Relaxed surfaces of Ba3Ir (Cmcm)

Miller indices refer to the conventional cell with roughly a = 4.3 Å, b = 14.5 Å, c = 10.2 Å. A slab's termination, or an adsorbate's site, needn't be the most stable one. Unless it was free, the lattice is the bulk crystal's, which may come from another functional.

A (021) slab (18 Ba and 6 Ir atoms), relaxed in r2SCAN+rVV10:
24
Lattice="4.3312 0 0 2.1656 12.6964 0 0 0 32.4563" pbc="T T F"
Ba 4.331 7.48 7.867
Ba 2.166 11.323 7.851
Ir 2.166 8.879 9.424
Ba 2.166 3.089 9.659
Ba 4.331 10.068 11.116
Ba 2.166 6.494 11.456
Ir 4.331 3.909 11.699
Ba 4.331 0.865 12.462
Ba 2.166 3.71 13.883
Ba 2.166 10.594 14.677
Ir 2.166 0.14 14.845
Ba 4.331 7.342 15.871
Ba 4.331 1.454 16.585
Ir 2.166 8.657 17.611
Ba 4.331 10.898 17.78
Ba 2.166 5.086 18.573
Ba 4.331 7.931 19.994
Ir 4.331 4.887 20.757
Ba 2.166 2.303 21
Ba 2.166 11.425 21.34
Ba 2.166 5.707 22.797
Ir 4.331 12.614 23.032
Ba 4.331 1.316 24.589
Ba 4.331 10.17 24.605

A (041) slab (24 Ba and 8 Ir atoms), relaxed in r2SCAN+rVV10:
32
Lattice="4.3312 0 0 2.1656 21.9333 0 0 0 29.4075" pbc="T T F"
Ba 2.166 17.6 7.877
Ba 4.331 13.337 8.265
Ba 4.331 21.274 8.744
Ir 4.331 18.549 9.734
Ba 2.166 10.143 9.946
Ir 2.166 13.268 10.409
Ba 2.166 6.617 10.769
Ba 4.331 15.795 11.151
Ba 4.331 2.805 11.498
Ba 2.166 19.292 11.673
Ir 4.331 8.571 11.898
Ba 4.331 12.327 12.367
Ir 2.166 3.533 13.565
Ba 2.166 0.203 13.724
Ba 4.331 5.804 13.992
Ba 2.166 9.22 13.967
Ba 2.166 15.432 15.44
Ba 4.331 18.848 15.416
Ba 4.331 2.516 15.684
Ir 2.166 21.119 15.842
Ba 4.331 12.325 17.041
Ir 4.331 16.081 17.509
Ba 2.166 5.36 17.734
Ba 4.331 21.847 17.909
Ba 4.331 8.857 18.256
Ba 2.166 18.035 18.638
Ir 2.166 11.384 18.998
Ba 2.166 14.509 19.461
Ir 4.331 6.103 19.673
Ba 4.331 3.378 20.663
Ba 4.331 11.315 21.142
Ba 2.166 7.052 21.531

A (011) slab (18 Ba and 6 Ir atoms), relaxed in r2SCAN+rVV10 with the first 8 atoms held:
24
Lattice="4.3312 0 0 0 18.0257 0 0 0 28.1766" pbc="T T F"
Ba 2.166 7.727 12.132
Ba 0 11.78 12.774
Ba 0 15.838 13.421
Ir 2.166 13.523 13.993
Ir 2.166 4.783 14.183
Ba 0 2.468 14.755
Ba 0 6.527 15.402
Ba 2.166 10.579 16.045
Ba 0 17.452 7.691
Ba 2.166 5.586 8.444
Ba 2.166 9.388 8.846
Ir 0 7.272 9.894
Ba 2.166 14.543 10.17
Ir 0 16.656 10.404
Ba 2.166 0.652 11.048
Ba 0 4.554 11.847
Ba 0 13.752 16.329
Ba 2.166 17.654 17.128
Ir 0 1.65 17.773
Ba 2.166 3.763 18.006
Ir 0 11.034 18.283
Ba 2.166 8.918 19.331
Ba 2.166 12.721 19.732
Ba 0 0.854 20.485
